Relaxed surfaces of SnAs2 (Pnnm)

Miller indices refer to the conventional cell with roughly a = 5.3 Å, b = 6.7 Å, c = 4.1 Å. A slab's termination, or an adsorbate's site, needn't be the most stable one. Unless it was free, the lattice is the bulk crystal's, which may come from another functional.

A (100) slab (24 As and 12 Sn atoms), relaxed in r2SCAN:
36
Lattice="6.7854 0 0 0 8.2535 0 0 0 29.5775" pbc="T T F"
As 0.648 1.208 7.117
As 0.648 7.016 7.129
Sn 3.314 1.936 8.222
Sn 3.33 6.294 8.208
As 6.088 1.883 8.978
As 6.093 6.362 8.999
As 2.676 4.122 9.748
As 2.662 8.237 9.976
Sn 0.01 4.12 10.628
Sn 6.745 0.006 10.875
As 4.16 4.127 11.654
As 4.148 8.248 11.835
As 0.744 2.106 12.467
As 0.738 6.15 12.479
Sn 3.435 2.085 13.441
Sn 3.394 6.17 13.436
As 6.085 2.079 14.369
As 6.081 6.178 14.389
As 2.689 4.14 15.151
As 2.692 8.238 15.171
Sn 0.001 4.147 16.105
Sn 0.043 8.232 16.099
As 4.131 4.168 17.061
As 4.137 8.212 17.074
As 0.756 2.069 17.705
As 0.767 6.19 17.886
Sn 3.352 2.058 18.665
Sn 3.403 6.198 18.912
As 6.055 2.08 19.564
As 6.069 6.195 19.792
As 2.7 3.955 20.542
As 2.695 0.18 20.563
Sn 6.706 0.128 21.318
Sn 6.723 4.024 21.333
As 4.041 0.856 22.423
As 4.041 3.302 22.412

A (010) slab (8 As and 4 Sn atoms), relaxed in r2SCAN:
12
Lattice="4.1268 0 0 0 5.3618 0 0 0 25.9064" pbc="T T F"
As 0 1.026 7.014
Sn 2.063 2.545 8.109
As 0 4.511 8.466
As 2.063 1.734 10.639
Sn 0 5.291 11.155
As 2.063 3.66 12.04
As 0 0.979 13.867
Sn 2.063 2.61 14.751
As 0 4.415 15.268
As 2.063 1.83 17.44
Sn 0 5.226 17.797
As 2.063 3.707 18.893

A (021) slab (20 As and 10 Sn atoms), relaxed in r2SCAN:
30
Lattice="5.3618 0 0 0 10.6847 0 0 0 27.192" pbc="T T F"
Sn 5.041 7.302 7.79
As 1.053 0.195 7.863
As 4.983 2.185 8.057
As 1.591 5.362 8.318
Sn 3.06 1.018 9.332
As 3.441 6.124 9.633
As 0.637 9.115 9.592
Sn 0.128 4.028 10.126
As 4.262 10.015 10.959
As 1.908 2.315 11.283
Sn 2.551 7.934 11.558
As 3.891 3.241 12.236
As 0.762 5.973 12.321
Sn 5.297 0.978 13.044
As 4.33 7.021 13.509
As 1.649 9.655 13.683
Sn 2.617 5.013 14.148
As 3.443 0.019 14.871
As 1.21 2.75 14.957
Sn 5.232 8.742 15.634
As 4.589 3.676 15.909
As 1.581 6.661 16.233
Sn 2.809 1.964 17.066
As 3.318 7.561 17.6
As 0.76 10.552 17.559
Sn 0.379 4.973 17.86
As 4.272 0.629 18.874
As 2.302 3.806 19.135
As 3.734 5.796 19.329
Sn 2.36 9.374 19.402

A (101) slab (20 As and 10 Sn atoms), relaxed in r2SCAN:
30
Lattice="6.7854 0 0 0 6.766 0 0 0 28.5158" pbc="T T F"
As 4.045 3.144 6.933
As 6.133 6.527 6.933
Sn 6.549 2.366 7.907
Sn 3.63 5.749 7.907
As 2.658 1.693 8.205
As 0.734 5.076 8.205
As 6.02 2.379 10.511
As 4.158 5.762 10.511
Sn 3.337 1.629 10.947
Sn 0.056 5.012 10.947
As 0.73 0.853 11.582
As 2.662 4.236 11.582
As 4.103 1.535 13.658
As 6.076 4.918 13.658
Sn 0 0.785 14.258
Sn 3.393 4.168 14.258
As 2.683 0.035 14.858
As 0.71 3.418 14.858
As 6.055 0.717 16.933
As 4.123 4.1 16.933
Sn 6.73 3.325 17.569
Sn 3.448 6.708 17.569
As 2.628 2.574 18.005
As 0.765 5.957 18.005
As 6.051 3.26 20.311
As 4.127 6.643 20.311
Sn 3.156 2.587 20.609
Sn 0.237 5.97 20.609
As 0.652 1.809 21.582
As 2.741 5.192 21.582
